Relaxed structures from a DFT study of these cases:
- W on Ga's site with added H near the interface of amorphous Al2O3 on amorphous InGaZnO4
- W on Ga's site near the interface of amorphous Al2O3 on amorphous InGaZnO4

They can include metastable forms and reference structures, such as a clean host or a free molecule. Learned potentials proposed many of the starting structures, and made any amorphous part.

A periodic cell (Al52Ga19HIn20O158WZn20, charge +3, net moment 1 μB), relaxed in r2SCAN:
271
Lattice="11 0 0 0 11 0 0 0 25.6374" pbc="T T T"
Ga 8.303 3.714 0.318
O 7.588 9.422 0.285
O 0.272 9.87 0.265
Zn 7.002 0.241 0.477
Zn 3.552 0.542 0.548
In 2.588 3.878 0.513
O 5.667 7.211 0.792
Ga 5.724 5.28 1.047
In 10.925 6.062 1.147
In 9.428 8.979 1.102
O 5.909 3.179 1.153
O 8.962 5.247 1.203
In 3.486 7.37 1.167
O 1.349 7.659 1.196
O 3.874 5.279 1.413
O 3.38 9.798 1.429
O 3.13 2.108 1.65
O 9.107 2.54 1.55
Zn 0.012 2.835 1.653
O 0.491 0.918 1.762
Zn 1.526 9.598 1.794
O 6.033 0.248 2.239
O 0.961 4.413 2.235
Ga 5.913 2.054 2.526
O 9.8 7.437 2.619
O 8.969 10.379 2.641
O 6.394 5.456 2.848
In 4.618 9.82 3.043
Ga 10.523 0.199 3.116
Zn 8.541 5.759 3.09
O 4.094 7.746 3.244
Ga 2.945 1.885 3.433
Zn 8.884 2.788 3.416
O 0.627 9.669 3.556
O 4.683 2.571 3.846
Zn 4.928 4.597 3.826
O 7.213 2.024 3.876
Ga 1.491 4.805 3.962
O 1.331 6.69 3.957
Ga 10.979 7.901 3.974
In 6.062 7.203 4.119
O 3.314 0.154 4.228
O 6.19 9.252 4.237
In 7.53 10.826 4.151
O 9.434 4.378 4.3
O 1.712 2.735 4.435
O 10.079 1.31 4.495
O 3.253 4.965 4.639
Zn 3.061 7.08 4.832
O 7.915 6.684 4.966
Zn 1.818 10.197 5.031
Ga 5.883 2.38 5.4
Zn 10.814 2.997 5.437
O 6.211 4.173 5.501
O 6.309 0.646 5.811
O 0.85 4.633 5.806
O 4.852 6.748 5.824
O 10.681 7.997 5.804
Zn 4.288 0.278 5.95
O 8.494 10.06 5.93
In 8.275 4.693 6.03
O 2.456 8.681 6.118
In 2.715 3.658 6.312
O 4.211 2.138 6.533
In 9.841 0.547 6.577
Zn 0.134 6.142 6.628
In 8.63 7.996 6.554
O 0.67 10.532 6.579
O 9.267 2.66 6.714
Zn 5.547 5.128 7.115
O 1.198 2.389 7.33
O 9.348 6.078 7.309
O 4.739 10.115 7.337
H 1.49 1.468 7.442
In 4.688 8.014 7.387
W 0.984 8.783 7.491
In 6.925 10.619 7.638
O 1.437 7.065 7.785
O 6.953 8.473 7.803
O 3.94 4.254 7.953
O 7.298 4.409 7.971
O 10.252 8.671 8.323
O 8.76 0.42 8.401
Ga 4.489 2.483 8.512
O 6.163 1.66 8.581
In 8.104 2.545 8.561
O 5.409 6.379 8.641
O 1.77 9.53 8.911
Zn 8.603 5.443 9.02
Ga 4.411 10.373 9.172
O 3.525 0.964 9.262
In 0.433 2.931 9.277
O 4.176 8.559 9.406
O 9.559 3.765 9.63
O 0.305 0.919 9.712
Ga 4.498 5.27 9.825
O 6.185 10.263 9.848
In 6.365 7.996 9.922
O 1.922 3.999 10.077
Ga 10.068 7.918 10.073
O 8.417 7.02 10.165
O 4.665 3.428 10.265
Zn 2.369 8.076 10.27
Zn 1.986 0.172 10.377
In 9.539 0.232 10.482
Zn 6.203 1.177 10.587
O 0.607 7.126 10.608
O 8.051 1.706 10.654
O 3.244 6.359 10.766
Ga 3.111 3.046 11.246
O 5.829 6.195 11.25
O 9.76 9.347 11.247
In 1.315 5.395 11.643
O 2.835 9.68 11.588
O 2.266 1.528 11.742
In 9.155 3.017 11.807
Zn 7.724 6.367 11.999
Ga 4.405 7.058 12.094
O 5.176 1.196 12.209
O 10.995 3.745 12.23
O 5.562 8.583 12.199
Zn 4.742 10.343 12.423
O 2.977 4.318 12.535
O 8.142 4.642 12.493
O 10.125 1.076 12.559
Ga 0.948 1.343 12.982
Ga 9.762 8.966 13.079
O 8.188 7.901 13.156
Ga 2.174 9.181 13.272
O 3.254 7.451 13.418
O 0.487 8.309 13.432
Ga 5.979 1.957 13.668
O 7.827 2.214 13.746
O 0.642 5.653 13.658
Ga 6.602 8.591 13.826
O 5.856 3.794 13.926
O 1.436 10.825 13.905
Zn 4.027 4.333 14.021
Al 0.041 4.066 14.063
Al 7.696 4.114 14.111
O 6.23 10.355 14.11
O 0.928 2.555 14.315
O 9.462 9.994 14.556
Al 0.597 7.032 14.665
In 9.307 1.089 14.791
O 9.413 3.883 14.845
O 7.398 5.651 15.045
O 3.084 9.314 15.008
Al 3.618 7.6 15.301
O 5.685 7.705 15.255
O 5.334 1.535 15.404
O 4.094 5.795 15.383
O 10.144 7.288 15.598
Al 1.929 10.515 15.63
Al 6.178 0.012 15.742
O 3.113 3.505 15.732
O 1.949 6.872 15.732
Al 5.793 5.83 15.883
Al 1.342 2.559 16.07
O 0.674 4.322 16.06
Al 2.382 5.15 16.121
Al 8.582 6.557 16.079
Al 9.796 9.045 16.057
O 7.841 0.351 16.253
O 2.261 1.086 16.275
O 8.145 8.332 16.337
O 0.443 9.732 16.343
O 10.505 1.928 16.431
Al 4.608 2.82 16.447
Al 9.769 3.619 16.672
O 5.724 4.192 16.765
O 5.497 9.824 16.831
Al 6.498 8.315 16.974
O 8.042 2.858 17.23
O 8.895 5.194 17.194
O 3.925 7.73 17.293
O 6.649 6.483 17.384
Al 7.256 4.373 17.637
O 2.702 10.224 17.645
Al 7.892 1.207 17.8
O 4.266 2.022 17.945
O 2.502 5.265 17.87
Al 4.153 9.367 17.872
O 1.516 2.639 18.033
Al 2.612 1.11 18.135
Al 0.956 9.635 18.056
Al 2.719 6.936 18.358
O 10.296 3.556 18.488
O 10.159 9.143 18.527
O 6.461 0.6 18.646
O 1.357 8.01 18.559
Al 10.871 1.841 18.681
Al 1.133 4.356 18.66
O 6.741 8.571 18.742
O 0.863 0.254 18.819
O 9.315 0.867 18.773
O 0.098 5.799 18.869
Al 9.44 5.102 19.215
Al 7.193 6.854 19.179
O 7.449 4.799 19.338
O 8.931 6.89 19.342
Al 10.685 7.491 19.275
Al 5.101 1.579 19.481
O 4.527 9.39 19.65
Al 9.455 10.335 19.651
Al 6.361 10.031 19.81
O 3.318 0.937 19.873
O 3.435 6.787 19.965
O 0.441 1.948 20.449
O 1.863 4.279 20.351
O 5.936 6.443 20.374
O 5.982 2.856 20.457
O 7.975 10.23 20.523
Al 0.961 0.217 20.711
Al 6.146 4.671 20.799
Al 4.82 7.809 20.772
O 5.55 0.411 20.882
O 9.777 4.744 20.932
O 2.073 9.784 20.863
Al 3.743 10.536 20.932
O 0.112 7.509 21.002
Al 2.934 5.511 21.075
O 10.438 10.37 21.071
Al 1.29 3.028 21.482
O 6.171 8.834 21.485
O 4.369 4.626 21.659
Al 6.601 1.702 21.818
Al 0.042 5.82 21.812
Al 1.668 8.189 21.786
O 3.598 8.208 22.067
Al 7.591 9.638 22.141
O 8.28 2.368 22.244
O 1.8 6.287 22.182
O 7.196 4.883 22.305
Al 8.89 4.228 22.388
O 0.975 0.496 22.519
O 2.687 2.483 22.506
O 0.404 3.973 22.648
O 3.852 10.942 22.743
Al 4.137 3.404 22.923
Al 10.607 10.238 22.863
O 6.976 0.113 23.014
O 9.052 9.08 22.999
O 5.621 2.459 23.117
O 9.76 5.953 23.086
Al 2.452 0.867 23.278
O 0.766 8.866 23.295
Al 6.59 5.758 23.721
O 5.025 6.417 23.743
Al 4.113 7.87 23.698
Al 5.335 10.785 23.701
Al 8.741 1.74 23.846
Al 9.252 7.467 23.773
O 10.004 0.522 24.198
O 9.329 3.544 24.235
Al 0.119 3.897 24.345
O 7.568 7.161 24.252
O 5.331 9.107 24.294
O 4.063 3.462 24.706
O 2.792 7.952 24.831
O 2.118 0.503 24.926
Al 5.726 2.632 24.987
Al 1.027 8.353 25.019
O 7.516 1.945 25.135
O 6.717 4.61 25.111
O 5.211 0.803 25.173
O 1.018 5.101 25.248
O 10.261 7.611 25.244
Al 6.517 8.195 25.256
O 0.605 2.545 25.376
Al 0.433 0.702 25.498

A periodic cell (Al52Ga19HIn20O158WZn20, charge +4), relaxed in r2SCAN:
271
Lattice="11 0 0 0 11 0 0 0 25.6374" pbc="T T T"
O 7.552 9.353 0.275
O 0.257 9.841 0.265
Zn 6.951 0.16 0.445
Ga 8.235 3.631 0.437
Zn 3.504 0.503 0.517
In 2.537 3.833 0.513
O 5.606 7.222 0.813
Ga 5.656 5.289 1.016
In 9.415 8.938 1.049
In 10.894 6.024 1.108
In 3.431 7.368 1.15
O 5.934 3.09 1.238
O 8.929 5.227 1.177
O 1.302 7.638 1.209
O 3.82 5.261 1.407
O 3.302 9.747 1.393
O 3.136 2.086 1.627
Zn 10.911 2.792 1.731
O 0.451 0.868 1.814
O 9 2.562 1.803
Zn 1.451 9.598 1.851
O 0.878 4.404 2.24
O 5.972 0.096 2.252
O 8.944 10.398 2.509
Ga 5.887 1.926 2.585
O 9.714 7.416 2.619
O 6.335 5.488 2.806
Zn 8.459 5.68 3.022
In 4.398 9.885 3.11
Ga 10.452 0.186 3.17
O 3.985 7.773 3.261
Ga 2.917 1.833 3.405
O 0.515 9.627 3.631
Zn 8.825 2.743 3.72
Zn 4.915 4.436 3.775
O 4.667 2.394 3.926
O 7.154 1.708 3.978
Ga 1.426 4.754 3.97
O 1.227 6.648 4.002
In 5.892 7.182 4.039
Ga 10.89 7.868 3.966
In 7.459 10.595 3.95
O 2.992 0.112 4.075
O 1.752 2.81 4.364
O 9.162 4.47 4.428
O 5.896 9.302 4.481
O 10.134 1.317 4.591
O 3.253 5.038 4.568
Zn 2.949 7.053 4.826
O 7.722 6.872 4.953
Zn 1.672 10.315 5.135
O 6.17 4.104 5.248
Ga 6.013 2.285 5.533
O 8.676 9.926 5.498
Zn 0.301 2.611 5.697
O 0.82 4.576 5.845
O 4.751 7.039 5.909
O 10.63 7.856 5.868
In 7.842 4.95 5.978
O 2.369 8.72 6.146
In 2.877 3.929 6.339
In 8.504 8.106 6.514
In 4.683 8.998 6.516
In 9.502 0.475 6.587
O 7.351 1.444 6.558
Zn 10.768 5.899 6.594
O 4.533 2.625 6.749
O 0.482 10.361 6.73
O 4.821 10.977 6.65
O 9.934 2.496 7.162
O 1.798 2.335 7.293
O 8.999 6.102 7.341
Zn 3.386 1.104 7.377
W 0.815 8.601 7.39
O 1.32 6.822 7.668
O 6.889 8.792 7.653
Zn 4.906 6.502 7.789
O 6.995 4.172 7.938
In 6.531 10.963 7.94
O 3.838 4.911 7.963
Ga 5.23 3.474 8.302
O 10.177 8.503 8.339
O 8.603 0.171 8.524
In 8.141 2.434 8.513
O 4.373 8.345 8.549
In 0.28 3.021 8.756
O 6.022 1.84 8.864
O 3.334 0.278 9.106
Zn 8.193 5.436 9.082
Zn 2.321 5.925 9.099
O 1.627 9.077 9.077
O 6.112 6.216 9.335
O 0.015 1.142 9.601
O 9.415 3.872 9.572
In 6.61 8.248 9.736
Ga 3.967 9.707 9.727
H 1.484 8.354 9.753
Zn 1.715 0.549 9.909
O 1.663 4.189 9.862
O 5.85 10.217 9.944
Ga 10.059 7.847 10.144
O 4.622 3.591 10.201
O 8.382 7.08 10.276
O 0.608 6.948 10.437
In 9.446 0.205 10.542
O 3.524 6.535 10.525
Ga 4.981 5.362 10.563
Zn 6.018 1.454 10.692
O 7.992 1.714 10.666
Ga 2.913 3.246 11.003
O 9.877 9.326 11.276
O 2.203 1.644 11.457
O 3.477 9.37 11.552
In 9.206 3.053 11.684
In 1.098 5.458 11.788
Ga 4.328 7.508 11.967
O 5.964 8.494 12.078
O 5.555 5.967 12.194
Zn 7.654 6.416 12.154
O 5.159 1.223 12.314
O 0.028 3.703 12.292
O 2.891 4.449 12.368
O 8.145 4.636 12.431
Zn 5.191 10.321 12.425
O 10.156 1.053 12.476
Ga 0.982 1.39 12.832
Ga 9.874 9.017 13.145
Ga 2.31 9.13 13.204
O 8.381 7.859 13.268
O 3.233 7.437 13.391
O 0.583 8.311 13.429
Zn 4.343 4.846 13.522
O 1.643 10.834 13.645
Ga 5.983 2.004 13.735
O 7.837 2.194 13.713
O 0.411 5.694 13.725
Ga 6.79 8.502 13.93
O 5.896 3.816 13.984
Al 7.743 4.094 14.073
O 6.331 10.265 14.112
Al 0.045 4.02 14.155
O 0.875 2.434 14.304
O 9.552 10.039 14.618
Al 0.596 7.075 14.738
In 9.338 1.134 14.795
O 9.403 3.787 14.861
O 7.468 5.657 15
O 3.147 9.309 14.975
O 5.7 7.662 15.23
O 4.135 5.759 15.288
Al 3.655 7.584 15.294
O 5.357 1.49 15.413
Al 1.972 10.544 15.445
O 3.092 3.449 15.733
O 2.006 6.824 15.695
O 10.2 7.346 15.742
Al 6.219 10.98 15.738
Al 5.834 5.776 15.822
Al 1.419 2.542 16.049
O 0.697 4.288 15.972
Al 2.461 5.09 16.06
Al 8.61 6.577 16.083
O 7.869 0.357 16.247
O 2.293 1.037 16.229
O 8.109 8.354 16.241
Al 9.826 9.103 16.211
O 0.563 9.746 16.234
Al 4.607 2.824 16.395
O 10.535 1.908 16.481
Al 9.768 3.582 16.688
O 5.746 4.181 16.739
O 5.527 9.789 16.806
Al 6.499 8.274 16.958
O 8.924 5.179 17.171
O 8.053 2.857 17.255
O 6.692 6.45 17.343
O 3.949 7.71 17.272
Al 7.262 4.378 17.629
O 2.799 10.252 17.702
Al 7.889 1.202 17.799
O 2.516 5.236 17.827
O 4.308 2.029 17.917
Al 4.205 9.342 17.876
Al 1.075 9.671 17.938
O 1.555 2.615 18
Al 2.674 1.108 18.105
Al 2.717 6.909 18.317
O 10.119 9.171 18.279
O 10.341 3.561 18.47
O 1.367 8.03 18.458
O 6.465 0.574 18.636
Al 10.89 1.811 18.601
Al 1.167 4.323 18.657
O 6.729 8.533 18.724
O 0.863 0.219 18.771
O 9.316 0.859 18.754
O 0.152 5.808 18.842
Al 9.475 5.118 19.142
Al 10.709 7.515 19.127
Al 7.206 6.825 19.167
O 8.962 6.917 19.234
O 7.477 4.823 19.325
Al 5.125 1.589 19.467
Al 9.466 10.306 19.573
O 4.546 9.373 19.659
Al 6.367 10.011 19.799
O 3.345 0.969 19.861
O 3.413 6.759 19.939
O 0.434 1.912 20.38
O 1.828 4.23 20.372
O 5.946 6.426 20.376
O 6.009 2.859 20.465
O 7.997 10.167 20.482
Al 0.959 0.196 20.654
Al 6.187 4.664 20.823
Al 4.814 7.786 20.764
O 2.111 9.792 20.843
O 5.569 0.41 20.876
O 9.797 4.817 20.867
O 0.106 7.635 20.87
Al 3.765 10.571 20.904
O 10.451 10.315 20.998
Al 2.901 5.481 21.061
Al 1.174 2.992 21.494
O 6.161 8.821 21.489
O 4.35 4.628 21.691
Al 10.942 6.01 21.652
Al 1.674 8.214 21.742
Al 6.609 1.706 21.838
O 1.69 6.261 22.102
O 3.575 8.122 22.065
Al 7.587 9.63 22.119
O 8.303 2.343 22.276
O 7.269 4.842 22.312
Al 9.041 4.167 22.37
O 0.947 0.483 22.467
O 2.6 2.528 22.554
O 0.054 3.656 22.667
O 3.83 10.959 22.724
Al 10.597 10.228 22.814
Al 4.106 3.39 22.943
O 6.962 0.092 23.009
O 9.798 5.981 23.029
O 9.042 9.063 22.983
O 5.604 2.446 23.135
Al 2.408 0.867 23.253
O 0.757 8.855 23.263
Al 6.622 5.683 23.731
Al 4.102 7.824 23.695
Al 5.312 10.766 23.68
O 5.073 6.408 23.795
Al 9.236 7.451 23.762
Al 8.736 1.74 23.894
O 9.998 0.503 24.202
O 7.579 7.097 24.282
O 5.298 9.085 24.278
O 9.249 3.528 24.384
Al 0.041 3.808 24.389
O 4.043 3.428 24.734
O 2.758 7.895 24.809
O 2.069 0.497 24.901
Al 5.705 2.604 25.023
Al 1.01 8.345 24.997
O 5.184 0.764 25.176
O 7.502 1.878 25.196
O 6.643 4.544 25.154
O 0.99 5.038 25.206
O 10.259 7.584 25.222
Al 6.472 8.137 25.225
Al 0.399 0.669 25.519
O 0.539 2.506 25.475

A periodic cell (Al52Ga19HIn20O158WZn20, charge +4), relaxed in r2SCAN:
271
Lattice="11 0 0 0 11 0 0 0 25.6374" pbc="T T T"
O 0.25 9.838 0.246
O 7.54 9.338 0.276
Zn 6.948 0.149 0.432
Ga 8.223 3.626 0.439
Zn 3.495 0.513 0.515
In 2.518 3.823 0.503
O 5.607 7.204 0.825
Ga 5.633 5.263 1.018
In 9.414 8.926 1.032
In 10.885 6.021 1.116
In 3.422 7.356 1.125
O 5.926 3.071 1.24
O 8.915 5.222 1.181
O 1.296 7.633 1.196
O 3.796 5.258 1.375
O 3.287 9.754 1.377
O 3.122 2.089 1.63
Zn 10.897 2.8 1.731
O 0.439 0.876 1.793
O 8.983 2.557 1.807
Zn 1.438 9.587 1.83
O 5.954 0.088 2.242
O 0.864 4.409 2.252
O 8.933 10.41 2.457
Ga 5.881 1.917 2.596
O 9.725 7.413 2.61
O 6.31 5.445 2.805
Zn 8.459 5.683 3.028
Ga 10.43 0.2 3.137
In 4.359 9.883 3.101
O 3.966 7.768 3.223
Ga 2.91 1.845 3.409
O 0.493 9.634 3.59
Zn 8.803 2.748 3.721
Zn 4.938 4.395 3.826
O 4.663 2.373 3.934
In 7.435 10.558 3.875
O 7.145 1.669 4.007
Ga 1.42 4.743 3.988
O 1.239 6.649 4.022
In 5.861 7.156 3.99
Ga 10.886 7.87 3.976
O 2.98 0.122 4.087
O 1.724 2.804 4.361
O 9.18 4.467 4.425
O 5.877 9.275 4.439
O 10.131 1.339 4.561
O 3.261 5.002 4.574
Zn 2.978 7.019 4.786
O 7.698 6.851 4.893
Zn 1.579 10.4 5.085
O 6.229 4.042 5.248
O 8.602 9.946 5.457
Ga 6.038 2.23 5.564
Zn 0.31 2.622 5.719
O 10.601 7.884 5.839
O 0.835 4.59 5.882
O 4.708 7.056 5.885
In 7.862 4.958 5.976
O 2.422 8.824 6.144
In 2.884 3.937 6.381
In 8.513 8.099 6.424
In 9.464 0.503 6.514
In 4.841 9.022 6.479
O 4.93 0.012 6.647
O 7.432 1.458 6.629
Zn 10.804 5.992 6.561
O 0.361 10.408 6.634
O 4.563 2.62 6.743
O 9.955 2.485 7.192
O 1.827 2.314 7.303
O 9.005 6.133 7.319
Zn 3.462 1.104 7.404
W 1.02 8.764 7.384
O 6.892 8.768 7.6
O 1.192 6.942 7.739
Zn 4.772 6.554 7.826
O 7.03 4.207 7.94
O 3.891 4.883 7.967
In 6.605 10.957 7.995
Ga 5.263 3.508 8.278
O 10.106 8.68 8.423
In 8.178 2.502 8.506
O 4.337 8.399 8.49
H 9.603 9.572 8.472
O 8.73 10.894 8.522
O 6.075 1.866 8.849
In 0.318 3.032 8.77
O 1.68 9.38 8.878
Zn 8.232 5.479 9.066
O 3.462 0.379 9.181
Zn 2.09 6.152 9.292
O 6.103 6.242 9.307
O 0.049 1.152 9.617
O 9.448 3.902 9.588
In 6.643 8.233 9.714
Ga 3.98 9.726 9.72
Zn 1.764 0.557 9.879
O 1.681 4.219 9.865
O 5.891 10.182 9.935
O 4.659 3.583 10.213
Ga 10.099 7.856 10.19
O 8.4 7.096 10.28
Ga 4.972 5.376 10.521
O 3.547 6.577 10.498
O 0.509 6.785 10.462
In 9.498 0.211 10.582
O 8.03 1.704 10.586
Zn 6.003 1.557 10.681
Ga 2.931 3.261 10.981
O 9.912 9.324 11.316
O 2.206 1.665 11.454
O 3.509 9.38 11.547
In 9.191 3.047 11.685
In 1.051 5.379 11.853
Ga 4.343 7.52 11.958
Zn 7.65 6.419 12.147
O 5.988 8.483 12.087
O 5.556 5.959 12.165
O 5.192 1.223 12.298
O 0.023 3.626 12.344
O 2.893 4.45 12.368
O 8.169 4.645 12.445
Zn 5.238 10.32 12.389
O 10.15 1.041 12.49
Ga 0.982 1.405 12.822
Ga 9.884 9.002 13.177
Ga 2.315 9.12 13.195
O 8.39 7.847 13.283
O 3.248 7.435 13.383
O 0.591 8.284 13.443
Zn 4.362 4.86 13.499
O 1.636 10.825 13.625
Ga 5.989 2 13.735
O 7.843 2.185 13.679
O 0.342 5.661 13.763
Ga 6.796 8.496 13.935
O 5.903 3.813 13.98
Al 7.744 4.09 14.077
O 6.339 10.26 14.11
Al 0.024 3.979 14.208
O 0.84 2.381 14.344
O 9.555 10.033 14.64
In 9.342 1.131 14.8
Al 0.584 7.054 14.753
O 9.38 3.739 14.896
O 7.473 5.648 15.007
O 3.133 9.299 14.976
O 5.701 7.651 15.231
O 4.137 5.745 15.281
Al 3.653 7.574 15.288
O 5.357 1.483 15.407
Al 1.956 10.538 15.425
O 3.088 3.428 15.737
O 2.007 6.798 15.683
Al 6.217 10.971 15.735
Al 5.834 5.765 15.82
O 10.199 7.337 15.771
O 0.699 4.264 15.986
Al 1.417 2.52 16.074
Al 2.467 5.071 16.06
Al 8.605 6.568 16.101
O 7.862 0.361 16.246
O 2.292 1.013 16.239
O 8.105 8.347 16.248
Al 9.826 9.095 16.233
O 0.566 9.737 16.239
Al 4.605 2.81 16.397
O 10.525 1.888 16.52
Al 9.741 3.552 16.721
O 5.74 4.17 16.738
O 5.524 9.78 16.803
Al 6.494 8.263 16.957
O 8.916 5.162 17.182
O 8.037 2.844 17.285
O 6.691 6.437 17.344
O 3.946 7.699 17.269
Al 7.248 4.37 17.64
O 2.804 10.242 17.729
Al 7.88 1.184 17.81
O 2.515 5.223 17.826
O 4.309 2.014 17.919
Al 4.208 9.329 17.879
Al 1.084 9.661 17.94
O 1.556 2.6 18.01
Al 2.675 1.091 18.114
Al 2.715 6.897 18.315
O 10.113 9.16 18.278
O 10.337 3.547 18.486
O 1.362 8.016 18.453
O 6.457 0.554 18.642
Al 10.882 1.793 18.604
Al 1.162 4.311 18.657
O 6.718 8.521 18.725
O 0.856 0.205 18.776
O 9.306 0.842 18.766
O 0.146 5.796 18.837
Al 9.469 5.109 19.144
Al 10.706 7.503 19.123
Al 7.2 6.815 19.172
O 8.956 6.909 19.231
O 7.467 4.817 19.334
Al 5.121 1.576 19.471
Al 9.46 10.289 19.578
O 4.544 9.361 19.664
Al 6.362 9.998 19.805
O 3.344 0.962 19.869
O 3.408 6.748 19.938
O 0.428 1.898 20.384
O 1.82 4.222 20.373
O 5.938 6.418 20.38
O 6.003 2.848 20.465
O 7.992 10.146 20.485
Al 0.951 0.183 20.657
Al 6.179 4.654 20.826
Al 4.809 7.776 20.763
O 2.106 9.781 20.842
O 5.566 0.398 20.882
O 9.789 4.811 20.868
O 0.102 7.622 20.865
Al 3.759 10.558 20.906
O 10.445 10.3 21.002
Al 2.895 5.471 21.061
Al 1.167 2.983 21.493
O 6.154 8.808 21.497
O 4.344 4.62 21.692
Al 10.938 5.999 21.653
Al 1.667 8.204 21.74
Al 6.603 1.696 21.839
O 1.685 6.251 22.103
O 3.569 8.112 22.061
Al 7.58 9.618 22.124
O 8.296 2.335 22.274
O 7.26 4.833 22.315
Al 9.031 4.16 22.369
O 0.941 0.469 22.469
O 2.594 2.518 22.549
O 0.047 3.65 22.666
O 3.823 10.945 22.726
Al 10.59 10.219 22.816
Al 4.1 3.378 22.942
O 6.956 0.082 23.013
O 9.792 5.97 23.029
O 9.035 9.053 22.988
O 5.599 2.437 23.134
Al 2.403 0.86 23.251
O 0.748 8.843 23.256
Al 6.612 5.67 23.735
Al 4.098 7.818 23.689
Al 5.305 10.754 23.681
O 5.066 6.401 23.804
Al 9.228 7.438 23.76
Al 8.73 1.736 23.892
O 9.99 0.501 24.198
O 7.573 7.082 24.284
O 5.292 9.073 24.281
O 9.237 3.526 24.382
Al 0.027 3.814 24.386
O 4.034 3.411 24.733
O 2.751 7.893 24.796
O 2.062 0.506 24.9
Al 5.698 2.592 25.022
Al 1.002 8.334 24.988
O 5.178 0.754 25.174
O 7.496 1.869 25.194
O 6.629 4.527 25.155
O 0.976 5.042 25.206
O 10.253 7.572 25.216
Al 6.463 8.119 25.228
Al 0.39 0.672 25.512
O 0.528 2.513 25.471
